Relaxed structures from a DFT study of atomic N adsorbed on Ir(111) precovered with 7.8 CH per nm²

They can include metastable forms and reference structures, such as a clean host or a free molecule. Learned potentials proposed many of the starting structures, and made any amorphous part.

A slab (C8H8Ir96N), relaxed in rev-vdW-DF2 with the first 64 atoms held:
113
Lattice="10.9144 0 0 -5.4572 9.4522 0 0 0 27.5" pbc="T T F"
Ir 1.364 0.788 6
Ir 4.093 0.788 6
Ir 6.822 0.788 6
Ir 9.55 0.788 6
Ir 0 3.151 6
Ir 2.729 3.151 6
Ir 5.457 3.151 6
Ir 8.186 3.151 6
Ir -1.364 5.514 6
Ir 1.364 5.514 6
Ir 4.093 5.514 6
Ir 6.822 5.514 6
Ir -2.729 7.877 6
Ir 0 7.877 6
Ir 2.729 7.877 6
Ir 5.457 7.877 6
Ir 0 0 8.228
Ir 2.729 0 8.228
Ir 5.457 0 8.228
Ir 8.186 0 8.228
Ir -1.364 2.363 8.228
Ir 1.364 2.363 8.228
Ir 4.093 2.363 8.228
Ir 6.822 2.363 8.228
Ir -2.729 4.726 8.228
Ir 0 4.726 8.228
Ir 2.729 4.726 8.228
Ir 5.457 4.726 8.228
Ir -4.093 7.089 8.228
Ir -1.364 7.089 8.228
Ir 1.364 7.089 8.228
Ir 4.093 7.089 8.228
Ir 0 1.575 10.456
Ir 2.729 1.575 10.456
Ir 5.457 1.575 10.456
Ir 8.186 1.575 10.456
Ir -1.364 3.938 10.456
Ir 1.364 3.938 10.456
Ir 4.093 3.938 10.456
Ir 6.822 3.938 10.456
Ir -2.729 6.301 10.456
Ir 0 6.301 10.456
Ir 2.729 6.301 10.456
Ir 5.457 6.301 10.456
Ir -4.093 8.665 10.456
Ir -1.364 8.665 10.456
Ir 1.364 8.665 10.456
Ir 4.093 8.665 10.456
Ir 1.364 0.788 12.684
Ir 4.093 0.788 12.684
Ir 6.822 0.788 12.684
Ir 9.55 0.788 12.684
Ir 0 3.151 12.684
Ir 2.729 3.151 12.684
Ir 5.457 3.151 12.684
Ir 8.186 3.151 12.684
Ir -1.364 5.514 12.684
Ir 1.364 5.514 12.684
Ir 4.093 5.514 12.684
Ir 6.822 5.514 12.684
Ir -2.729 7.877 12.684
Ir 0 7.877 12.684
Ir 2.729 7.877 12.684
Ir 5.457 7.877 12.684
Ir -2.727 4.731 14.85
Ir 0.013 0 14.922
Ir 2.725 0.006 14.886
Ir 5.464 0.012 14.913
Ir 8.198 0.002 14.896
Ir -1.357 2.375 14.935
Ir 1.368 2.362 14.891
Ir 4.09 2.363 14.893
Ir 6.829 2.37 14.882
Ir 0.001 4.716 14.877
Ir 2.72 4.704 14.915
Ir 5.463 4.71 14.923
Ir -1.36 7.08 14.92
Ir 1.374 7.096 14.895
Ir 4.09 7.08 14.86
Ir 6.819 7.086 14.874
Ir 4.109 3.948 17.139
Ir -2.777 6.29 17.136
Ir 2.785 6.288 17.14
Ir 5.47 6.315 17.138
Ir -4.026 8.609 17.134
Ir 1.332 8.634 17.149
Ir 8.236 1.517 17.229
Ir -0.025 1.55 17.235
Ir 5.513 1.582 17.209
Ir 6.844 3.938 17.237
Ir -1.342 3.99 17.236
Ir 1.386 3.955 17.226
Ir 0.066 6.332 17.238
Ir -1.32 8.61 17.248
Ir 4.107 8.66 17.241
Ir 2.746 1.545 17.311
N -2.736 4.842 18.419
C 4.114 7.021 18.449
C 9.577 0.745 18.548
C 6.894 2.31 18.482
C 1.307 2.37 18.492
C 4.169 2.455 18.457
C 0.051 4.784 18.491
C 0.079 7.893 18.53
C -2.744 9.299 18.493
H 4.124 6.95 19.544
H 9.567 0.754 19.644
H 1.292 2.398 19.589
H 6.887 2.377 19.577
H 4.214 2.501 19.553
H -0.009 4.746 19.586
H 0.113 7.904 19.626
H -2.779 9.281 19.59

A slab (C8H8Ir96N), relaxed in rev-vdW-DF2 with the first 64 atoms held:
113
Lattice="10.9144 0 0 -5.4572 9.4522 0 0 0 27.5" pbc="T T F"
Ir 1.364 0.788 6
Ir 4.093 0.788 6
Ir 6.822 0.788 6
Ir 9.55 0.788 6
Ir 0 3.151 6
Ir 2.729 3.151 6
Ir 5.457 3.151 6
Ir 8.186 3.151 6
Ir -1.364 5.514 6
Ir 1.364 5.514 6
Ir 4.093 5.514 6
Ir 6.822 5.514 6
Ir -2.729 7.877 6
Ir 0 7.877 6
Ir 2.729 7.877 6
Ir 5.457 7.877 6
Ir 0 0 8.228
Ir 2.729 0 8.228
Ir 5.457 0 8.228
Ir 8.186 0 8.228
Ir -1.364 2.363 8.228
Ir 1.364 2.363 8.228
Ir 4.093 2.363 8.228
Ir 6.822 2.363 8.228
Ir -2.729 4.726 8.228
Ir 0 4.726 8.228
Ir 2.729 4.726 8.228
Ir 5.457 4.726 8.228
Ir -4.093 7.089 8.228
Ir -1.364 7.089 8.228
Ir 1.364 7.089 8.228
Ir 4.093 7.089 8.228
Ir 0 1.575 10.456
Ir 2.729 1.575 10.456
Ir 5.457 1.575 10.456
Ir 8.186 1.575 10.456
Ir -1.364 3.938 10.456
Ir 1.364 3.938 10.456
Ir 4.093 3.938 10.456
Ir 6.822 3.938 10.456
Ir -2.729 6.301 10.456
Ir 0 6.301 10.456
Ir 2.729 6.301 10.456
Ir 5.457 6.301 10.456
Ir -4.093 8.665 10.456
Ir -1.364 8.665 10.456
Ir 1.364 8.665 10.456
Ir 4.093 8.665 10.456
Ir 1.364 0.788 12.684
Ir 4.093 0.788 12.684
Ir 6.822 0.788 12.684
Ir 9.55 0.788 12.684
Ir 0 3.151 12.684
Ir 2.729 3.151 12.684
Ir 5.457 3.151 12.684
Ir 8.186 3.151 12.684
Ir -1.364 5.514 12.684
Ir 1.364 5.514 12.684
Ir 4.093 5.514 12.684
Ir 6.822 5.514 12.684
Ir -2.729 7.877 12.684
Ir 0 7.877 12.684
Ir 2.729 7.877 12.684
Ir 5.457 7.877 12.684
Ir 2.734 0.019 14.904
Ir -1.343 2.357 14.901
Ir 1.372 2.36 14.882
Ir 4.089 2.376 14.87
Ir 6.819 2.354 14.909
Ir -2.715 4.727 14.9
Ir 0.005 4.729 14.896
Ir 2.735 4.721 14.929
Ir 5.467 4.724 14.901
Ir -1.367 7.103 14.869
Ir 1.368 7.08 14.908
Ir 4.095 7.092 14.878
Ir 6.813 7.087 14.913
Ir -5.444 9.442 14.876
Ir 0.004 9.442 14.904
Ir 2.745 9.442 14.913
Ir -1.4 3.861 17.146
Ir 4.138 3.876 17.121
Ir -1.382 8.601 17.124
Ir -4.072 8.68 17.118
Ir 1.372 8.723 17.132
Ir 5.45 1.534 17.248
Ir 0.002 1.56 17.205
Ir 1.33 3.966 17.223
Ir 5.448 6.239 17.236
Ir 0.001 6.285 17.24
Ir 2.697 6.275 17.22
Ir 4.091 8.624 17.222
Ir 2.75 1.559 17.253
Ir 8.157 1.581 17.288
Ir 6.853 3.972 17.319
Ir -2.74 6.314 17.252
C -5.408 9.404 18.428
C 6.771 0.703 18.519
C 1.334 2.394 18.474
C 4.129 2.412 18.485
N 8.296 3.18 18.498
C 1.356 5.511 18.537
C 4.06 7.032 18.491
C -1.359 7.134 18.493
C 6.821 5.596 18.555
H -5.335 9.372 19.523
H 6.8 0.702 19.614
H 1.346 2.376 19.571
H 4.101 2.475 19.58
H 1.358 5.505 19.633
H 4.078 7.044 19.588
H -1.366 7.181 19.589
H 6.84 5.562 19.65

A slab (C8H8Ir96N), relaxed in rev-vdW-DF2 with the first 64 atoms held:
113
Lattice="10.9144 0 0 -5.4572 9.4522 0 0 0 27.5" pbc="T T F"
Ir 1.364 0.788 6
Ir 4.093 0.788 6
Ir 6.822 0.788 6
Ir 9.55 0.788 6
Ir 0 3.151 6
Ir 2.729 3.151 6
Ir 5.457 3.151 6
Ir 8.186 3.151 6
Ir -1.364 5.514 6
Ir 1.364 5.514 6
Ir 4.093 5.514 6
Ir 6.822 5.514 6
Ir -2.729 7.877 6
Ir 0 7.877 6
Ir 2.729 7.877 6
Ir 5.457 7.877 6
Ir 0 0 8.228
Ir 2.729 0 8.228
Ir 5.457 0 8.228
Ir 8.186 0 8.228
Ir -1.364 2.363 8.228
Ir 1.364 2.363 8.228
Ir 4.093 2.363 8.228
Ir 6.822 2.363 8.228
Ir -2.729 4.726 8.228
Ir 0 4.726 8.228
Ir 2.729 4.726 8.228
Ir 5.457 4.726 8.228
Ir -4.093 7.089 8.228
Ir -1.364 7.089 8.228
Ir 1.364 7.089 8.228
Ir 4.093 7.089 8.228
Ir 0 1.575 10.456
Ir 2.729 1.575 10.456
Ir 5.457 1.575 10.456
Ir 8.186 1.575 10.456
Ir -1.364 3.938 10.456
Ir 1.364 3.938 10.456
Ir 4.093 3.938 10.456
Ir 6.822 3.938 10.456
Ir -2.729 6.301 10.456
Ir 0 6.301 10.456
Ir 2.729 6.301 10.456
Ir 5.457 6.301 10.456
Ir -4.093 8.665 10.456
Ir -1.364 8.665 10.456
Ir 1.364 8.665 10.456
Ir 4.093 8.665 10.456
Ir 1.364 0.788 12.684
Ir 4.093 0.788 12.684
Ir 6.822 0.788 12.684
Ir 9.55 0.788 12.684
Ir 0 3.151 12.684
Ir 2.729 3.151 12.684
Ir 5.457 3.151 12.684
Ir 8.186 3.151 12.684
Ir -1.364 5.514 12.684
Ir 1.364 5.514 12.684
Ir 4.093 5.514 12.684
Ir 6.822 5.514 12.684
Ir -2.729 7.877 12.684
Ir 0 7.877 12.684
Ir 2.729 7.877 12.684
Ir 5.457 7.877 12.684
Ir 1.38 2.355 14.9
Ir 4.112 2.355 14.883
Ir 6.817 2.368 14.913
Ir 9.555 2.353 14.907
Ir -2.726 4.724 14.889
Ir 0.01 4.732 14.919
Ir 2.749 4.718 14.895
Ir 5.457 4.72 14.877
Ir -4.088 7.088 14.925
Ir -1.367 7.088 14.871
Ir 1.373 7.088 14.861
Ir 4.088 7.089 14.921
Ir -2.722 9.448 14.88
Ir 0.001 9.432 14.931
Ir 2.717 9.444 14.884
Ir 5.461 9.443 14.885
Ir 5.461 1.562 17.127
Ir -2.676 6.289 17.119
Ir 2.71 6.257 17.137
Ir 0.044 1.622 17.153
Ir 2.736 1.584 17.223
Ir 8.173 1.606 17.241
Ir 1.35 3.933 17.156
Ir 4.112 3.977 17.225
Ir 6.879 3.976 17.23
Ir 0.01 6.292 17.214
Ir 5.464 6.344 17.222
Ir -4.125 8.677 17.231
Ir -1.367 8.665 17.248
Ir 1.405 8.697 17.234
Ir 4.142 8.71 17.242
Ir -1.34 3.921 17.318
C 4.156 2.353 18.432
N 1.454 7.036 18.384
C 2.685 0.016 18.49
C 8.241 0.051 18.505
C 0.11 3.107 18.496
C 5.5 4.783 18.488
C -1.411 7.04 18.453
C 5.461 7.885 18.541
C 8.154 3.148 18.555
H 4.224 2.313 19.527
H 2.71 0.011 19.587
H 8.2 0.004 19.6
H 0.151 3.051 19.591
H 5.498 4.759 19.584
H -1.413 7.021 19.551
H 5.465 7.883 19.638
H 8.148 3.128 19.651

A slab (C8H8Ir96N), relaxed in rev-vdW-DF2 with the first 64 atoms held:
113
Lattice="10.9144 0 0 -5.4572 9.4522 0 0 0 27.5" pbc="T T F"
Ir 1.364 0.788 6
Ir 4.093 0.788 6
Ir 6.822 0.788 6
Ir 9.55 0.788 6
Ir 0 3.151 6
Ir 2.729 3.151 6
Ir 5.457 3.151 6
Ir 8.186 3.151 6
Ir -1.364 5.514 6
Ir 1.364 5.514 6
Ir 4.093 5.514 6
Ir 6.822 5.514 6
Ir -2.729 7.877 6
Ir 0 7.877 6
Ir 2.729 7.877 6
Ir 5.457 7.877 6
Ir 0 0 8.228
Ir 2.729 0 8.228
Ir 5.457 0 8.228
Ir 8.186 0 8.228
Ir -1.364 2.363 8.228
Ir 1.364 2.363 8.228
Ir 4.093 2.363 8.228
Ir 6.822 2.363 8.228
Ir -2.729 4.726 8.228
Ir 0 4.726 8.228
Ir 2.729 4.726 8.228
Ir 5.457 4.726 8.228
Ir -4.093 7.089 8.228
Ir -1.364 7.089 8.228
Ir 1.364 7.089 8.228
Ir 4.093 7.089 8.228
Ir 0 1.575 10.456
Ir 2.729 1.575 10.456
Ir 5.457 1.575 10.456
Ir 8.186 1.575 10.456
Ir -1.364 3.938 10.456
Ir 1.364 3.938 10.456
Ir 4.093 3.938 10.456
Ir 6.822 3.938 10.456
Ir -2.729 6.301 10.456
Ir 0 6.301 10.456
Ir 2.729 6.301 10.456
Ir 5.457 6.301 10.456
Ir -4.093 8.665 10.456
Ir -1.364 8.665 10.456
Ir 1.364 8.665 10.456
Ir 4.093 8.665 10.456
Ir 1.364 0.788 12.684
Ir 4.093 0.788 12.684
Ir 6.822 0.788 12.684
Ir 9.55 0.788 12.684
Ir 0 3.151 12.684
Ir 2.729 3.151 12.684
Ir 5.457 3.151 12.684
Ir 8.186 3.151 12.684
Ir -1.364 5.514 12.684
Ir 1.364 5.514 12.684
Ir 4.093 5.514 12.684
Ir 6.822 5.514 12.684
Ir -2.729 7.877 12.684
Ir 0 7.877 12.684
Ir 2.729 7.877 12.684
Ir 5.457 7.877 12.684
Ir 8.189 0.009 14.869
Ir 4.1 2.348 14.888
Ir -1.351 2.374 14.914
Ir 1.365 2.358 14.889
Ir 6.826 2.379 14.909
Ir -2.724 4.729 14.853
Ir 0.002 4.723 14.885
Ir 2.736 4.702 14.932
Ir 5.455 4.726 14.889
Ir -1.354 7.08 14.914
Ir 1.382 7.093 14.906
Ir 4.08 7.087 14.871
Ir 6.813 7.072 14.901
Ir -5.45 9.443 14.916
Ir -2.74 9.449 14.89
Ir -0.003 9.451 14.9
Ir -0.006 1.571 17.13
Ir 5.481 1.597 17.122
Ir 8.197 1.571 17.128
Ir -2.74 6.287 17.142
Ir 2.763 6.296 17.127
Ir -4.07 8.618 17.125
Ir -1.349 3.93 17.237
Ir 4.1 3.934 17.231
Ir 6.859 3.906 17.235
Ir 1.386 3.964 17.236
Ir 0.065 6.343 17.232
Ir 5.465 6.345 17.224
Ir -1.338 8.597 17.24
Ir 1.342 8.693 17.243
Ir 2.74 1.529 17.312
Ir 4.114 8.711 17.27
N -2.707 4.823 18.407
C 8.16 0.107 18.485
C 1.262 2.342 18.46
C 4.21 2.335 18.468
C 0.036 4.786 18.484
C 5.473 4.754 18.452
C 4.038 7.083 18.457
C -2.769 9.282 18.486
C 0.034 7.88 18.552
H 5.522 4.749 19.548
H 8.156 0.129 19.582
H 1.195 2.346 19.555
H 4.287 2.338 19.563
H -0.035 4.754 19.578
H 3.99 7.025 19.552
H 0.028 7.873 19.648
H -2.802 9.263 19.583

A slab (C8H8Ir96), relaxed in rev-vdW-DF2 with the first 64 atoms held:
112
Lattice="10.9144 0 0 -5.4572 9.4522 0 0 0 27.5" pbc="T T F"
Ir 1.364 0.788 6
Ir 4.093 0.788 6
Ir 6.822 0.788 6
Ir 9.55 0.788 6
Ir 0 3.151 6
Ir 2.729 3.151 6
Ir 5.457 3.151 6
Ir 8.186 3.151 6
Ir -1.364 5.514 6
Ir 1.364 5.514 6
Ir 4.093 5.514 6
Ir 6.822 5.514 6
Ir -2.729 7.877 6
Ir 0 7.877 6
Ir 2.729 7.877 6
Ir 5.457 7.877 6
Ir 0 0 8.228
Ir 2.729 0 8.228
Ir 5.457 0 8.228
Ir 8.186 0 8.228
Ir -1.364 2.363 8.228
Ir 1.364 2.363 8.228
Ir 4.093 2.363 8.228
Ir 6.822 2.363 8.228
Ir -2.729 4.726 8.228
Ir 0 4.726 8.228
Ir 2.729 4.726 8.228
Ir 5.457 4.726 8.228
Ir -4.093 7.089 8.228
Ir -1.364 7.089 8.228
Ir 1.364 7.089 8.228
Ir 4.093 7.089 8.228
Ir 0 1.575 10.456
Ir 2.729 1.575 10.456
Ir 5.457 1.575 10.456
Ir 8.186 1.575 10.456
Ir -1.364 3.938 10.456
Ir 1.364 3.938 10.456
Ir 4.093 3.938 10.456
Ir 6.822 3.938 10.456
Ir -2.729 6.301 10.456
Ir 0 6.301 10.456
Ir 2.729 6.301 10.456
Ir 5.457 6.301 10.456
Ir -4.093 8.665 10.456
Ir -1.364 8.665 10.456
Ir 1.364 8.665 10.456
Ir 4.093 8.665 10.456
Ir 1.364 0.788 12.684
Ir 4.093 0.788 12.684
Ir 6.822 0.788 12.684
Ir 9.55 0.788 12.684
Ir 0 3.151 12.684
Ir 2.729 3.151 12.684
Ir 5.457 3.151 12.684
Ir 8.186 3.151 12.684
Ir -1.364 5.514 12.684
Ir 1.364 5.514 12.684
Ir 4.093 5.514 12.684
Ir 6.822 5.514 12.684
Ir -2.729 7.877 12.684
Ir 0 7.877 12.684
Ir 2.729 7.877 12.684
Ir 5.457 7.877 12.684
Ir 2.734 0.019 14.906
Ir 6.822 2.347 14.901
Ir -1.342 2.352 14.88
Ir 1.373 2.356 14.888
Ir 4.089 2.373 14.871
Ir -2.717 4.726 14.894
Ir 0.001 4.728 14.913
Ir 2.733 4.72 14.927
Ir 5.468 4.723 14.898
Ir -1.367 7.108 14.87
Ir 1.369 7.077 14.905
Ir 4.096 7.09 14.877
Ir 6.815 7.089 14.92
Ir -5.442 9.442 14.883
Ir 0.004 9.446 14.916
Ir 2.743 9.438 14.915
Ir -1.391 3.857 17.064
Ir 4.137 3.881 17.124
Ir -1.387 8.598 17.132
Ir -4.067 8.686 17.125
Ir -0.028 1.586 17.227
Ir 8.167 1.61 17.188
Ir 1.34 3.971 17.233
Ir 6.877 3.988 17.162
Ir 2.71 6.278 17.225
Ir 4.09 8.62 17.227
Ir 1.37 8.723 17.155
Ir 2.761 1.554 17.256
Ir 5.485 1.552 17.251
Ir 5.46 6.242 17.25
Ir -2.726 6.281 17.259
Ir 0.014 6.296 17.252
C -5.41 9.408 18.426
C 6.885 0.771 18.493
C 1.342 2.395 18.475
C 4.147 2.414 18.48
C 1.366 5.515 18.543
C 6.83 5.46 18.529
C 4.073 7.029 18.5
C -1.36 7.127 18.501
H -5.334 9.369 19.521
H 6.926 0.741 19.589
H 1.36 2.372 19.572
H 4.117 2.481 19.576
H 6.825 5.407 19.625
H 1.374 5.513 19.64
H 4.088 7.048 19.597
H -1.363 7.18 19.597
